Relaxed structures from a DFT study of rutile TiO2 with 2 Al for Ti and 1 O vacancy in 16 formula units; lowest arrangement found, (110) film clamped to the lattice of MoO2

They can include metastable forms, forms that only their symmetry keeps from distorting, and reference structures, such as a clean host or a free molecule. Many lattices were held, and may come from another functional. Learned potentials proposed many of the starting structures, and made any amorphous part.

A crystal, started in the rutile structure (Al2Ti14O31), loosely relaxed in PBEsol while clamped as a (110) film:
{"group": "Cm", "cell": {"a": 13.325, "b": 11.094, "c": 9.504, "beta": 134.44}, "sites": [["Al", "4b", 0.2239, 0.1212, 0.9704], ["O", "2a", 0.1426, 0, 0.9946], ["O", "2a", 0.1451, 0, 0.496], ["O", "2a", 0.1491, 0.5, 0.503], ["O", "2a", 0.3276, 0, 0.9987], ["O", "2a", 0.3397, 0.5, 0.9994], ["O", "2a", 0.3412, 0, 0.499], ["O", "2a", 0.342, 0.5, 0.4997], ["O", "4b", 0.0889, 0.1228, 0.6913], ["O", "4b", 0.0907, 0.1265, 0.192], ["O", "4b", 0.0934, 0.3796, 0.1884], ["O", "4b", 0.0976, 0.3736, 0.7052], ["O", "4b", 0.1475, 0.2499, 0.5004], ["O", "4b", 0.1531, 0.2501, 0.9984], ["O", "4b", 0.3421, 0.2501, 0.4999], ["O", "4b", 0.3452, 0.2355, 0.9973], ["O", "4b", 0.3941, 0.3747, 0.2973], ["O", "4b", 0.3984, 0.3735, 0.807], ["O", "4b", 0.4011, 0.1247, 0.3149], ["O", "4b", 0.4043, 0.12, 0.8107], ["Ti", "2a", 0.0066, 0, 0.0002], ["Ti", "2a", 0.4625, 0, 0.0002], ["Ti", "2a", 0.4909, 0.5, 0.4947], ["Ti", "2a", 0.4932, 0, 0.4983], ["Ti", "4b", 0.0135, 0.2612, 0.9994], ["Ti", "4b", 0.2329, 0.1251, 0.4764], ["Ti", "4b", 0.2567, 0.3748, 0.524], ["Ti", "4b", 0.2695, 0.3578, 0.0046], ["Ti", "4b", 0.4955, 0.2469, 0.5015]]}

A crystal, started in the rutile structure (2 Al, 31 O and 14 Ti atoms), relaxed in PBEsol while clamped as a (110) film:
47
Lattice="4.7076 4.7103 5.5468 4.7082 4.7109 -5.547 -4.798 4.7986 -5.5469" pbc="T T T"
O 0.826 8.585 -9.73
O 1.418 10.99 -8.359
Ti 0.104 9.667 -8.228
Ti 2.356 7.047 -6.946
O 0.849 8.606 -6.906
O 1.396 6.176 -5.56
O 3.202 8.032 -5.564
Ti 4.623 9.476 -5.494
O 0.927 3.785 -4.184
O 3.776 5.627 -4.156
O -0.986 5.654 -4.212
Al -2.348 6.929 -4.245
Ti 2.444 6.964 -4.172
O 5.521 8.58 -4.22
O 0.829 8.702 -4.241
O 3.655 10.462 -4.182
O -1.488 8.103 -2.975
O -1.502 3.33 -2.8
O 1.37 6.203 -2.8
O 3.208 8.028 -2.798
Ti 4.635 9.484 -2.756
O 6.08 10.907 -2.799
Ti -0.098 4.79 -2.745
O 3.27 3.344 -2.632
Ti 7.235 7.312 -1.615
O -1.048 5.747 -1.451
Al 2.088 2.492 -1.361
O 0.822 3.846 -1.411
O 3.874 5.657 -1.359
Ti 2.14 7.269 -1.419
O 5.638 8.481 -1.43
O 0.806 8.605 -1.447
O 3.768 10.333 -1.391
Ti 0.09 0.111 -0.026
O 1.397 1.429 -0.031
O 3.12 3.149 -0.032
Ti 4.385 4.413 -0.027
O 1.349 6.223 -0.039
O 3.207 8.029 -0.033
O 7.947 7.963 -0.032
Ti 4.669 9.422 -0.007
O 3.779 5.679 1.306
Ti 2.224 7.177 1.359
Ti 7.254 7.29 1.554
Ti 4.841 4.931 2.627
O 6.163 6.246 2.755
O 3.756 5.65 4.128

A crystal, started in the rutile structure (Al2Ti14O31), relaxed in r2SCAN+rVV10 while clamped as a (110) film:
{"group": "C2", "cell": {"a": 11.123, "b": 13.274, "c": 8.778, "beta": 129.32}, "sites": [["Al", "4c", 0.0977, 0.2425, 0.9571], ["O", "2a", 0, 0.1496, 0], ["O", "2a", 0, 0.3318, 0], ["O", "2a", 0, 0.8437, 0], ["O", "2b", 0, 0.0963, 0.5], ["O", "2b", 0, 0.4013, 0.5], ["O", "2b", 0, 0.5958, 0.5], ["O", "2b", 0, 0.901, 0.5], ["O", "4c", 0.0198, 0.7483, 0.2921], ["O", "4c", 0.0281, 0.9985, 0.8054], ["O", "4c", 0.0289, 0.5061, 0.8178], ["O", "4c", 0.033, 0.2471, 0.3128], ["O", "4c", 0.2176, 0.7481, 0.6795], ["O", "4c", 0.2178, 0.5015, 0.1952], ["O", "4c", 0.223, 0.9985, 0.1902], ["O", "4c", 0.2249, 0.2488, 0.7049], ["O", "4c", 0.231, 0.3499, 0.9947], ["O", "4c", 0.2438, 0.158, 0.9936], ["O", "4c", 0.2486, 0.9011, 0.4946], ["O", "4c", 0.2492, 0.5956, 0.4998], ["Ti", "2a", 0, 0.0096, 0], ["Ti", "2a", 0, 0.4666, 0], ["Ti", "2b", 0, 0.2483, 0.5], ["Ti", "2b", 0, 0.7486, 0.5], ["Ti", "4c", 0.1197, 0.9983, 0.4879], ["Ti", "4c", 0.14, 0.4988, 0.5319], ["Ti", "4c", 0.1429, 0.7712, 0.9992], ["Ti", "4c", 0.243, 0.5178, 0.0067], ["Ti", "4c", 0.2434, 0.7476, 0.4932]]}

A crystal, started in the rutile structure (2 Al, 31 O and 14 Ti atoms), relaxed in LDA while clamped as a (110) film:
47
Lattice="4.6559 4.6577 5.5159 4.6559 4.6578 -5.5163 -4.7698 4.7698 -5.5161" pbc="T T T"
O 0.796 8.505 -9.671
O 1.368 10.893 -8.311
Ti 0.054 9.579 -8.19
Ti 2.321 6.981 -6.913
O 0.822 8.536 -6.871
O 1.361 6.12 -5.532
O 3.155 7.963 -5.537
Ti 4.561 9.388 -5.479
O 0.909 3.753 -4.152
O -0.998 5.613 -4.183
Al -2.356 6.887 -4.218
Ti 2.388 6.919 -4.154
O 5.456 8.488 -4.193
O 0.81 8.605 -4.216
O 3.598 10.366 -4.157
O 3.72 5.577 -4.137
O -1.49 8.042 -2.955
O -1.493 3.308 -2.784
O 1.34 6.142 -2.784
O 3.165 7.957 -2.783
Ti 4.577 9.383 -2.753
O 5.998 10.794 -2.784
Ti -0.095 4.741 -2.747
O 3.24 3.311 -2.616
Ti 7.158 7.216 -1.602
Al 2.076 2.454 -1.353
O 0.811 3.805 -1.4
O 3.807 5.608 -1.353
O -1.051 5.704 -1.437
Ti 2.123 7.184 -1.409
O 5.571 8.394 -1.418
O 0.783 8.519 -1.434
O 3.702 10.243 -1.384
Ti 0.077 0.099 -0.026
O 1.379 1.409 -0.028
O 3.092 3.121 -0.029
Ti 4.348 4.376 -0.026
O 1.321 6.159 -0.036
O 7.861 7.881 -0.029
O 3.166 7.953 -0.03
Ti 4.6 9.346 -0.02
O 3.739 5.621 1.301
Ti 2.186 7.115 1.351
Ti 7.17 7.203 1.546
Ti 4.783 4.852 2.621
O 6.095 6.167 2.742
O 3.707 5.592 4.102
